Relaxed structures from a DFT study of ZrCp(NMe2)3 adsorbed on bare Co(0001)

They can include metastable forms and reference structures, such as a clean host or a free molecule. Learned potentials proposed many of the starting structures, and made any amorphous part.

A slab (C11Co112H23N3Zr, net moment 199.7 μB), relaxed in r2SCAN+rVV10 with the first 56 atoms held:
150
Lattice="13.0347 0 0 -6.5174 11.2884 0 0 0 30" pbc="T T F"
Co 3.724 0.537 5
Co 10.242 0.537 5
Co -0.466 1.344 5
Co 6.052 1.344 5
Co 1.862 2.15 5
Co 8.38 2.15 5
Co 4.19 2.957 5
Co 10.707 2.957 5
Co 0 3.763 5
Co 6.517 3.763 5
Co 2.328 4.569 5
Co 8.845 4.569 5
Co -1.862 5.375 5
Co 4.655 5.375 5
Co 0.466 6.182 5
Co 6.983 6.182 5
Co -3.724 6.988 5
Co 2.793 6.988 5
Co -1.397 7.794 5
Co 5.121 7.794 5
Co 0.931 8.601 5
Co 7.448 8.601 5
Co -3.259 9.407 5
Co 3.259 9.407 5
Co -0.931 10.213 5
Co 5.586 10.213 5
Co -5.121 11.02 5
Co 1.397 11.02 5
Co 5.121 0.269 7.001
Co 11.638 0.269 7.001
Co 0.931 1.075 7.001
Co 7.448 1.075 7.001
Co 3.259 1.881 7.001
Co 9.776 1.881 7.001
Co -0.931 2.688 7.001
Co 5.586 2.688 7.001
Co 1.397 3.494 7.001
Co 7.914 3.494 7.001
Co 3.724 4.3 7.001
Co 10.242 4.3 7.001
Co -0.466 5.107 7.001
Co 6.052 5.107 7.001
Co 1.862 5.913 7.001
Co 8.38 5.913 7.001
Co -2.328 6.719 7.001
Co 4.19 6.719 7.001
Co 0 7.526 7.001
Co 6.517 7.526 7.001
Co -4.19 8.332 7.001
Co 2.328 8.332 7.001
Co -1.862 9.138 7.001
Co 4.655 9.138 7.001
Co 0.466 9.945 7.001
Co 6.983 9.945 7.001
Co -3.724 10.751 7.001
Co 2.793 10.751 7.001
Co 3.731 0.537 9.048
Co 10.246 0.543 9.049
Co 6.061 1.349 9.049
Co -0.461 1.354 9.045
Co 8.388 2.163 9.047
Co 4.194 2.96 9.046
Co 10.708 2.967 9.047
Co 6.524 3.772 9.041
Co -1.856 5.384 9.041
Co 4.663 5.383 9.041
Co 0.477 6.19 9.047
Co 2.806 6.999 9.048
Co -1.39 7.801 9.042
Co 3.271 9.409 9.047
Co -0.93 10.219 9.047
Co 5.595 10.218 9.041
Co -5.114 11.024 9.04
Co 1.403 11.026 9.049
Co 1.87 2.16 9.051
Co 0.009 3.768 9.052
Co 2.331 4.577 9.053
Co 8.839 4.613 9.107
Co 5.167 7.794 9.11
Co 0.939 8.611 9.051
Co -3.277 9.385 9.108
Co 7.012 6.215 9.16
Co -3.75 7.002 9.156
Co 7.468 8.572 9.16
Co 6.037 5.092 10.95
Co 6.979 9.971 10.947
Co 5.134 0.281 10.968
Co 11.64 0.293 10.96
Co 0.928 1.099 10.957
Co 7.451 1.065 10.971
Co 3.262 1.897 10.973
Co 9.784 1.873 10.967
Co -0.917 2.689 10.972
Co 5.573 2.679 10.959
Co 1.401 3.499 10.985
Co 7.9 3.463 10.96
Co 3.715 4.291 10.963
Co 10.282 4.288 10.96
Co -0.441 5.109 10.961
Co 1.859 5.912 10.976
Co -2.296 6.721 10.952
Co 4.162 6.702 10.962
Co 0.023 7.524 10.964
Co 2.32 8.338 10.969
Co -1.818 9.146 10.961
Co 4.637 9.175 10.964
Co 0.481 9.953 10.974
Co -3.723 10.795 10.963
Co 2.786 10.762 10.971
Co 8.405 5.865 11.286
Co 6.46 7.539 11.308
Co -4.142 8.379 11.301
H -3.55 10.979 13.049
H 8.019 3.225 13.066
H 10.333 4.026 13.104
H 4.384 9.199 13.081
H 3.917 6.799 13.167
H -1.694 9.396 13.174
N 8.607 5.26 13.31
N 5.85 7.674 13.346
N -3.751 8.875 13.334
H 6.698 4.338 13.471
H -2.361 5.718 13.507
H 5.997 9.792 13.526
H -5.187 10.441 13.481
H 5.202 5.661 13.596
H -1.994 7.703 13.59
C 7.751 4.127 13.659
C 9.975 4.901 13.688
C 5.289 8.98 13.69
C -4.13 10.249 13.659
C 4.852 6.681 13.751
Zr 7.924 7.255 13.833
C -2.356 8.719 13.75
H 7.871 3.828 14.709
H 10.041 4.602 14.742
H 4.945 9.008 14.732
H -3.89 10.503 14.7
H 4.573 6.812 14.806
H -2.227 8.986 14.808
C 8.296 6.034 16.144
C -3.851 7.127 16.123
H -2.773 7.068 16.117
H 8.58 4.995 16.167
H 6.083 5.925 16.199
C 6.979 6.525 16.163
C 7.049 7.941 16.192
C -4.628 8.308 16.173
H -4.248 9.315 16.227
H 6.215 8.62 16.264

A slab (C11Co112H23N3Zr, net moment 199.8 μB), relaxed in r2SCAN+rVV10 with the first 56 atoms held:
150
Lattice="13.0347 0 0 -6.5174 11.2884 0 0 0 30" pbc="T T F"
Co 3.724 0.537 5
Co 10.242 0.537 5
Co -0.466 1.344 5
Co 6.052 1.344 5
Co 1.862 2.15 5
Co 8.38 2.15 5
Co 4.19 2.957 5
Co 10.707 2.957 5
Co 0 3.763 5
Co 6.517 3.763 5
Co 2.328 4.569 5
Co 8.845 4.569 5
Co -1.862 5.375 5
Co 4.655 5.375 5
Co 0.466 6.182 5
Co 6.983 6.182 5
Co -3.724 6.988 5
Co 2.793 6.988 5
Co -1.397 7.794 5
Co 5.121 7.794 5
Co 0.931 8.601 5
Co 7.448 8.601 5
Co -3.259 9.407 5
Co 3.259 9.407 5
Co -0.931 10.213 5
Co 5.586 10.213 5
Co -5.121 11.02 5
Co 1.397 11.02 5
Co 5.121 0.269 7.001
Co 11.638 0.269 7.001
Co 0.931 1.075 7.001
Co 7.448 1.075 7.001
Co 3.259 1.881 7.001
Co 9.776 1.881 7.001
Co -0.931 2.688 7.001
Co 5.586 2.688 7.001
Co 1.397 3.494 7.001
Co 7.914 3.494 7.001
Co 3.724 4.3 7.001
Co 10.242 4.3 7.001
Co -0.466 5.107 7.001
Co 6.052 5.107 7.001
Co 1.862 5.913 7.001
Co 8.38 5.913 7.001
Co -2.328 6.719 7.001
Co 4.19 6.719 7.001
Co 0 7.526 7.001
Co 6.517 7.526 7.001
Co -4.19 8.332 7.001
Co 2.328 8.332 7.001
Co -1.862 9.138 7.001
Co 4.655 9.138 7.001
Co 0.466 9.945 7.001
Co 6.983 9.945 7.001
Co -3.724 10.751 7.001
Co 2.793 10.751 7.001
Co 3.732 0.538 9.046
Co 8.387 2.158 9.045
Co 10.707 2.974 9.035
Co 0.002 3.771 9.044
Co 4.667 5.385 9.045
Co 0.485 6.186 9.049
Co 5.142 7.8 9.034
Co 0.936 8.608 9.045
Co -0.931 10.209 9.036
Co 5.595 10.218 9.045
Co -5.12 11.038 9.05
Co 10.245 0.544 9.055
Co 6.059 1.343 9.055
Co -0.465 1.352 9.052
Co 1.869 2.158 9.051
Co 4.194 2.961 9.052
Co 6.515 3.757 9.051
Co 2.337 4.575 9.051
Co 8.834 4.606 9.097
Co -1.863 5.416 9.096
Co 7.023 6.174 9.098
Co 2.806 6.999 9.053
Co -1.408 7.771 9.095
Co 7.492 8.607 9.097
Co -3.278 9.39 9.095
Co 3.266 9.416 9.054
Co 1.405 11.024 9.055
Co -3.72 6.994 9.28
Co 10.239 4.311 10.943
Co 6.534 7.525 10.941
Co -1.864 9.138 10.944
Co 5.132 0.265 10.967
Co 11.625 0.279 10.973
Co 0.925 1.102 10.973
Co 7.453 1.061 10.977
Co 3.266 1.895 10.975
Co 9.784 1.884 10.964
Co -0.937 2.684 10.961
Co 5.575 2.669 10.975
Co 1.409 3.488 10.971
Co 7.901 3.451 10.957
Co 3.716 4.301 10.973
Co -0.421 5.086 10.957
Co 6.015 5.086 10.96
Co 1.894 5.914 10.972
Co 4.195 6.734 10.962
Co 0.051 7.54 10.955
Co 2.346 8.346 10.975
Co 4.654 9.136 10.959
Co 0.468 9.955 10.963
Co 6.955 9.984 10.96
Co -3.72 10.8 10.956
Co 2.797 10.755 10.99
Co 8.336 5.854 11.319
Co -2.246 6.711 11.299
Co -4.204 8.411 11.311
H 5.877 4.903 13.09
H -0.181 5.061 13.074
H 0.279 7.461 13.126
H 6.887 10.197 13.065
H 7.726 3.298 13.163
H -3.854 11.007 13.191
N -1.649 6.583 13.331
N 7.928 5.407 13.367
N -4.432 8.967 13.354
H -1.801 4.467 13.482
H 6.166 6.59 13.549
H 6.526 8.512 13.486
H -1.011 8.601 13.531
H 9.348 3.838 13.611
H -2.538 9.904 13.607
C -1.093 5.274 13.673
C 6.515 5.571 13.708
C -0.655 7.587 13.712
C 7.222 9.329 13.675
C 8.289 4.043 13.761
C -3.598 10.097 13.769
Zr -3.712 6.987 13.869
H -0.77 5.225 14.721
H 6.318 5.278 14.748
H 7.117 9.657 14.717
H 8.025 3.855 14.811
H -0.364 7.492 14.767
H -3.765 10.344 14.827
C -2.953 8.001 16.149
H -2.343 8.891 16.139
H 9.495 4.727 16.23
C 9.449 5.804 16.193
H -1.446 6.376 16.193
C 8.276 6.6 16.219
C -2.48 6.674 16.171
C -4.366 7.951 16.198
H -5.028 8.8 16.249
H 7.263 6.239 16.288

A slab (C11Co112H23N3Zr, net moment 199.9 μB), relaxed in r2SCAN+rVV10 with the first 56 atoms held:
150
Lattice="13.0347 0 0 -6.5174 11.2884 0 0 0 30" pbc="T T F"
Co 3.724 0.537 5
Co 10.242 0.537 5
Co -0.466 1.344 5
Co 6.052 1.344 5
Co 1.862 2.15 5
Co 8.38 2.15 5
Co 4.19 2.957 5
Co 10.707 2.957 5
Co 0 3.763 5
Co 6.517 3.763 5
Co 2.328 4.569 5
Co 8.845 4.569 5
Co -1.862 5.375 5
Co 4.655 5.375 5
Co 0.466 6.182 5
Co 6.983 6.182 5
Co -3.724 6.988 5
Co 2.793 6.988 5
Co -1.397 7.794 5
Co 5.121 7.794 5
Co 0.931 8.601 5
Co 7.448 8.601 5
Co -3.259 9.407 5
Co 3.259 9.407 5
Co -0.931 10.213 5
Co 5.586 10.213 5
Co -5.121 11.02 5
Co 1.397 11.02 5
Co 5.121 0.269 7.001
Co 11.638 0.269 7.001
Co 0.931 1.075 7.001
Co 7.448 1.075 7.001
Co 3.259 1.881 7.001
Co 9.776 1.881 7.001
Co -0.931 2.688 7.001
Co 5.586 2.688 7.001
Co 1.397 3.494 7.001
Co 7.914 3.494 7.001
Co 3.724 4.3 7.001
Co 10.242 4.3 7.001
Co -0.466 5.107 7.001
Co 6.052 5.107 7.001
Co 1.862 5.913 7.001
Co 8.38 5.913 7.001
Co -2.328 6.719 7.001
Co 4.19 6.719 7.001
Co 0 7.526 7.001
Co 6.517 7.526 7.001
Co -4.19 8.332 7.001
Co 2.328 8.332 7.001
Co -1.862 9.138 7.001
Co 4.655 9.138 7.001
Co 0.466 9.945 7.001
Co 6.983 9.945 7.001
Co -3.724 10.751 7.001
Co 2.793 10.751 7.001
Co 6.067 1.351 9.033
Co 0.002 3.763 9.035
Co 5.124 7.808 9.032
Co -5.118 11.023 9.049
Co 10.249 0.545 9.059
Co 3.724 0.572 9.098
Co -0.453 1.351 9.054
Co 1.902 2.15 9.089
Co 8.384 2.163 9.053
Co 4.177 2.942 9.052
Co 10.713 2.962 9.062
Co 6.513 3.807 9.094
Co 2.325 4.6 9.051
Co 8.857 4.575 9.05
Co -1.851 5.386 9.053
Co 4.69 5.375 9.055
Co 0.497 6.18 9.097
Co 6.97 6.17 9.098
Co -3.72 6.993 9.06
Co 2.775 6.967 9.09
Co -1.388 7.799 9.059
Co 0.936 8.612 9.05
Co 7.456 8.601 9.053
Co -3.251 9.416 9.058
Co 3.262 9.408 9.053
Co -0.93 10.223 9.053
Co 5.594 10.224 9.059
Co 1.407 11.025 9.06
Co 5.592 2.672 10.93
Co 1.379 3.509 10.939
Co 4.223 6.734 10.93
Co 5.122 0.272 10.969
Co 11.64 0.275 10.986
Co 0.933 1.069 10.971
Co 7.453 1.073 10.968
Co 9.782 1.883 10.985
Co -0.929 2.694 10.976
Co 7.929 3.5 10.974
Co 3.731 4.302 10.958
Co 10.244 4.309 10.979
Co -0.461 5.114 10.971
Co 8.367 5.917 10.975
Co -2.32 6.724 10.988
Co 0.009 7.516 10.97
Co 6.528 7.525 10.971
Co -4.187 8.329 10.987
Co 2.327 8.345 10.972
Co -1.864 9.144 10.986
Co 4.67 9.146 10.966
Co 0.466 9.945 10.976
Co 6.993 9.947 10.977
Co -3.713 10.766 10.968
Co 2.802 10.758 10.983
Co 3.264 1.988 11.285
Co 5.964 5.07 11.325
Co 1.948 5.856 11.271
H 2.151 8.079 13.145
H 7.779 3.818 13.245
H 1.431 0.926 13.312
N 2.182 5.955 13.328
H 5.077 1.135 13.444
N 3.194 2.114 13.361
N 5.919 4.842 13.393
H 3.767 7.374 13.351
H 3.685 0.057 13.47
H 6.382 2.764 13.504
H 7.485 6.267 13.494
H 0.179 6.635 13.47
H 1.147 2.651 13.568
H 0.375 4.893 13.648
Zr 3.728 4.31 13.717
C 2.72 7.279 13.661
C 4.062 1.022 13.833
C 1.825 1.827 13.815
C 6.809 3.735 13.769
H 5.879 6.934 13.784
C 0.827 5.857 13.895
C 6.512 6.063 13.962
H 2.654 7.515 14.73
H 7.037 3.747 14.841
H 4.117 0.959 14.926
H 1.777 1.638 14.894
H 0.821 5.984 14.984
H 6.687 5.952 15.039
H 1.381 3.825 15.97
C 2.433 4.064 16.002
C 3.496 3.144 16.084
C 4.705 3.855 16.126
C 4.389 5.238 16.11
C 2.995 5.356 16.06
H 2.446 6.279 16.102
H 3.394 2.076 16.151
H 5.684 3.42 16.233
H 5.079 6.061 16.192

A slab (C11Co112H23N3Zr, net moment 185.7 μB), relaxed in rev-vdW-DF2 with the first 56 atoms held:
150
Lattice="13.0856 0 0 -6.5428 11.3324 0 0 0 30.117" pbc="T T F"
Co 3.738 0.539 5.019
Co 10.282 0.539 5.019
Co -0.468 1.349 5.019
Co 6.076 1.349 5.019
Co 1.869 2.158 5.019
Co 8.413 2.158 5.019
Co 4.206 2.969 5.019
Co 10.749 2.969 5.019
Co 0 3.778 5.019
Co 6.542 3.778 5.019
Co 2.337 4.587 5.019
Co 8.879 4.587 5.019
Co -1.869 5.396 5.019
Co 4.673 5.396 5.019
Co 0.468 6.206 5.019
Co 7.01 6.206 5.019
Co -3.739 7.015 5.019
Co 2.804 7.015 5.019
Co -1.402 7.824 5.019
Co 5.141 7.824 5.019
Co 0.935 8.634 5.019
Co 7.477 8.634 5.019
Co -3.272 9.444 5.019
Co 3.272 9.444 5.019
Co -0.935 10.253 5.019
Co 5.608 10.253 5.019
Co -5.141 11.063 5.019
Co 1.402 11.063 5.019
Co 5.141 0.27 7.028
Co 11.683 0.27 7.028
Co 0.935 1.079 7.028
Co 7.477 1.079 7.028
Co 3.272 1.888 7.028
Co 9.814 1.888 7.028
Co -0.935 2.698 7.028
Co 5.608 2.698 7.028
Co 1.402 3.508 7.028
Co 7.945 3.508 7.028
Co 3.738 4.317 7.028
Co 10.282 4.317 7.028
Co -0.468 5.127 7.028
Co 6.076 5.127 7.028
Co 1.869 5.936 7.028
Co 8.413 5.936 7.028
Co -2.337 6.745 7.028
Co 4.206 6.745 7.028
Co 0 7.555 7.028
Co 6.542 7.555 7.028
Co -4.206 8.364 7.028
Co 2.337 8.364 7.028
Co -1.869 9.174 7.028
Co 4.673 9.174 7.028
Co 0.468 9.984 7.028
Co 7.01 9.984 7.028
Co -3.739 10.793 7.028
Co 2.804 10.793 7.028
Co 3.747 0.537 9.06
Co 10.288 0.537 9.063
Co -0.464 1.352 9.061
Co 6.083 1.351 9.061
Co 1.875 2.16 9.063
Co 8.421 2.162 9.059
Co 4.21 2.967 9.06
Co 10.752 2.968 9.06
Co 0.006 3.778 9.065
Co 6.55 3.783 9.053
Co 2.342 4.588 9.065
Co 8.874 4.621 9.106
Co -1.866 5.399 9.055
Co 4.683 5.399 9.054
Co 0.476 6.207 9.062
Co 2.811 7.02 9.06
Co -1.401 7.824 9.055
Co 5.183 7.819 9.109
Co 0.938 8.636 9.063
Co -3.289 9.418 9.105
Co 3.277 9.441 9.061
Co -0.932 10.255 9.059
Co 5.616 10.25 9.054
Co -5.135 11.059 9.053
Co 1.408 11.063 9.065
Co 7.042 6.237 9.171
Co -3.769 7.023 9.169
Co 7.496 8.598 9.171
Co 5.157 0.283 10.998
Co 11.688 0.287 10.994
Co 0.931 1.097 10.991
Co 7.479 1.066 11.004
Co 3.275 1.905 11.006
Co 9.825 1.875 10.999
Co -0.918 2.694 11.008
Co 5.598 2.69 10.99
Co 1.407 3.51 11.017
Co 7.937 3.469 10.982
Co 3.734 4.306 10.994
Co 10.323 4.296 10.982
Co -0.446 5.126 10.996
Co 6.06 5.107 10.978
Co 1.863 5.93 11.008
Co -2.299 6.739 10.983
Co 4.174 6.729 10.984
Co 0.02 7.549 10.994
Co 2.327 8.369 11.001
Co -1.824 9.183 10.981
Co 4.651 9.206 10.985
Co 0.485 9.988 11.006
Co 7.002 10.013 10.979
Co -3.732 10.836 10.981
Co 2.799 10.803 11.007
Co 8.443 5.88 11.299
Co 6.485 7.569 11.312
Co -4.158 8.409 11.295
H 8.028 3.24 13.043
H -3.558 11.012 13.05
H 3.939 6.795 13.108
H 4.403 9.221 13.126
H -1.693 9.411 13.138
H 10.357 4.034 13.152
N 8.625 5.279 13.333
N -3.762 8.896 13.329
N 5.873 7.681 13.36
H 6.701 4.357 13.484
H -5.208 10.465 13.479
H -2.385 5.732 13.573
H 5.228 5.651 13.576
H -2.002 7.704 13.555
H 6.025 9.804 13.59
C 7.762 4.139 13.66
C 9.989 4.912 13.738
C 4.867 6.676 13.725
C -2.358 8.729 13.726
C 5.311 8.984 13.737
C -4.142 10.273 13.661
Zr 7.954 7.285 13.847
H 7.893 3.809 14.708
H -3.906 10.526 14.712
H 10.024 4.608 14.803
H 4.541 6.801 14.775
H -2.203 8.995 14.79
H 4.969 8.98 14.79
H -2.808 6.781 16.109
C -3.87 7.016 16.127
H 8.252 5.004 16.218
C 8.151 6.083 16.174
C 6.933 6.798 16.206
C 7.243 8.186 16.2
C -4.437 8.313 16.167
H -3.884 9.246 16.205
H 5.943 6.357 16.277
H 6.534 9.006 16.263

A slab (C11Co112H23N3Zr, net moment 188.3 μB), relaxed in vdW-DF2 with the first 56 atoms held:
150
Lattice="13.4975 0 0 -6.7487 11.6892 0 0 0 31.065" pbc="T T F"
Co 3.856 0.556 5.177
Co 10.606 0.556 5.177
Co -0.483 1.392 5.177
Co 6.267 1.392 5.177
Co 1.928 2.226 5.177
Co 8.678 2.226 5.177
Co 4.339 3.062 5.177
Co 11.087 3.062 5.177
Co 0 3.897 5.177
Co 6.748 3.897 5.177
Co 2.411 4.731 5.177
Co 9.159 4.731 5.177
Co -1.928 5.566 5.177
Co 4.82 5.566 5.177
Co 0.482 6.402 5.177
Co 7.231 6.402 5.177
Co -3.856 7.236 5.177
Co 2.892 7.236 5.177
Co -1.447 8.071 5.177
Co 5.303 8.071 5.177
Co 0.964 8.906 5.177
Co 7.712 8.906 5.177
Co -3.375 9.741 5.177
Co 3.375 9.741 5.177
Co -0.964 10.576 5.177
Co 5.784 10.576 5.177
Co -5.303 11.411 5.177
Co 1.447 11.411 5.177
Co 5.303 0.279 7.249
Co 12.051 0.279 7.249
Co 0.964 1.113 7.249
Co 7.712 1.113 7.249
Co 3.375 1.948 7.249
Co 10.123 1.948 7.249
Co -0.964 2.783 7.249
Co 5.784 2.783 7.249
Co 1.447 3.618 7.249
Co 8.195 3.618 7.249
Co 3.856 4.453 7.249
Co 10.606 4.453 7.249
Co -0.483 5.288 7.249
Co 6.267 5.288 7.249
Co 1.928 6.123 7.249
Co 8.677 6.123 7.249
Co -2.411 6.957 7.249
Co 4.339 6.957 7.249
Co 0 7.793 7.249
Co 6.748 7.793 7.249
Co -4.339 8.628 7.249
Co 2.411 8.628 7.249
Co -1.928 9.462 7.249
Co 4.82 9.462 7.249
Co 0.483 10.298 7.249
Co 7.231 10.298 7.249
Co -3.856 11.133 7.249
Co 2.892 11.133 7.249
Co 3.87 0.557 9.343
Co 8.692 2.228 9.343
Co 11.094 3.059 9.343
Co 6.759 3.903 9.339
Co -1.922 5.571 9.337
Co 4.835 5.567 9.337
Co 2.901 7.242 9.341
Co -1.442 8.07 9.337
Co 3.381 9.738 9.342
Co -0.958 10.582 9.342
Co 5.799 10.575 9.338
Co -5.295 11.408 9.339
Co 10.616 0.554 9.353
Co -0.473 1.396 9.352
Co 6.279 1.396 9.354
Co 1.938 2.228 9.356
Co 4.347 3.06 9.352
Co 0.01 3.897 9.354
Co 2.419 4.732 9.354
Co 9.153 4.777 9.396
Co 0.495 6.403 9.35
Co 5.359 8.063 9.395
Co 0.969 8.909 9.352
Co -3.397 9.707 9.395
Co 1.455 11.413 9.354
Co 7.269 6.436 9.487
Co -3.89 7.247 9.487
Co 7.736 8.867 9.488
Co 5.318 0.289 11.345
Co 12.057 0.293 11.34
Co 0.97 1.128 11.343
Co 10.134 1.94 11.345
Co 5.785 2.778 11.343
Co 8.194 3.584 11.313
Co 3.856 4.445 11.339
Co 10.646 4.432 11.311
Co -0.46 5.287 11.339
Co 6.255 5.263 11.331
Co 4.311 6.943 11.307
Co -2.37 6.953 11.328
Co 0.02 7.791 11.338
Co 2.407 8.633 11.343
Co -1.884 9.475 11.308
Co 4.802 9.493 11.308
Co 0.5 10.305 11.349
Co 7.229 10.333 11.332
Co -3.845 11.174 11.312
Co 7.721 1.106 11.352
Co 3.384 1.961 11.355
Co -0.946 2.779 11.353
Co 1.455 3.62 11.361
Co 1.926 6.12 11.352
Co 2.892 11.141 11.351
Co 8.705 6.063 11.705
Co 6.693 7.808 11.71
Co -4.29 8.682 11.705
H 10.654 4.294 13.722
H 4.182 7.028 13.732
H 4.647 9.455 13.745
H -1.82 9.6 13.708
H 8.32 3.466 13.804
H -3.673 11.233 13.806
N 8.915 5.512 14.001
N 6.119 7.914 13.954
N -3.885 9.11 13.989
H 5.466 5.879 14.1
H -2.114 7.911 14.124
H 6.265 10.045 14.117
H 7.004 4.565 14.21
H -2.493 5.966 14.158
H -5.306 10.701 14.205
C 10.317 5.141 14.336
C 5.103 6.884 14.313
C -2.444 8.93 14.317
C 5.557 9.244 14.324
C 8.057 4.358 14.389
C -4.251 10.5 14.385
Zr 8.205 7.517 14.505
H 8.198 4.106 15.448
H 10.402 4.827 15.384
H 4.828 6.944 15.374
H -2.242 9.176 15.367
H 5.28 9.281 15.385
H -4.03 10.674 15.447
H 7.085 5.512 16.945
C 7.579 6.471 16.914
C 8.987 6.698 16.948
C 6.939 7.735 16.906
H 5.876 7.902 16.93
C -4.292 8.097 16.939
C 7.936 8.744 16.895
H 7.76 9.808 16.907
H 9.751 5.942 17.019
H -3.334 8.585 17.001

The free adsorbate (C11H23N3Zr), relaxed in rev-vdW-DF2:
38
C11H23N3Zr
Zr -0.199 0.159 0.107
C -1.007 2.561 0.645
C -0.978 1.875 1.89
C -1.959 0.853 1.853
C -2.585 0.896 0.58
C -2 1.958 -0.164
H -0.37 3.394 0.359
H -0.322 2.092 2.729
H -2.179 0.149 2.651
H -3.378 0.238 0.23
H -2.267 2.247 -1.178
C 2.696 0.227 -0.608
N 1.729 0.911 0.246
C 2.369 2.004 0.948
H 3.15 0.92 -1.346
H 3.525 -0.204 -0.011
H 2.22 -0.594 -1.167
H 2.808 2.74 0.242
H 3.199 1.641 1.586
H 1.659 2.535 1.593
C -0.766 -1.661 -2.445
N -0.393 -0.376 -1.891
C -0.292 0.641 -2.919
H -1.754 -1.628 -2.952
H -0.031 -2.003 -3.204
H -0.812 -2.425 -1.656
H 0.454 0.362 -3.692
H -1.256 0.811 -3.444
H 0.031 1.605 -2.491
C 1.035 -2.278 1.677
N -0.127 -1.689 1.035
C -1.316 -2.487 1.262
H 1.239 -3.296 1.287
H 0.892 -2.374 2.773
H 1.928 -1.66 1.506
H -1.199 -3.511 0.854
H -1.547 -2.592 2.344
H -2.195 -2.041 0.772

The free adsorbate (C11H23N3Zr), relaxed in vdW-DF2:
38
C11H23N3Zr
Zr -0.183 0.179 0.093
C -0.963 2.656 0.705
C -1.092 1.911 1.911
C -2.132 0.956 1.73
C -2.643 1.106 0.411
C -1.918 2.157 -0.223
H -0.264 3.459 0.526
H -0.519 2.055 2.814
H -2.475 0.248 2.468
H -3.444 0.533 -0.032
H -2.083 2.523 -1.225
C 2.784 0.585 -0.949
N 1.82 0.817 0.144
C 2.448 1.61 1.212
H 3.147 1.534 -1.373
H 3.665 0.034 -0.586
H 2.324 0.003 -1.747
H 2.784 2.592 0.845
H 3.331 1.095 1.618
H 1.754 1.775 2.037
C -0.619 -1.838 -2.368
N -0.406 -0.463 -1.894
C -0.481 0.492 -3.01
H -1.607 -1.956 -2.841
H 0.135 -2.118 -3.119
H -0.548 -2.541 -1.538
H 0.263 0.253 -3.784
H -1.471 0.487 -3.493
H -0.279 1.51 -2.668
C 1.053 -2.278 1.725
N -0.13 -1.653 1.113
C -1.342 -2.433 1.402
H 1.204 -3.298 1.342
H 0.95 -2.354 2.819
H 1.946 -1.693 1.504
H -1.251 -3.461 1.021
H -1.539 -2.5 2.484
H -2.219 -1.985 0.928
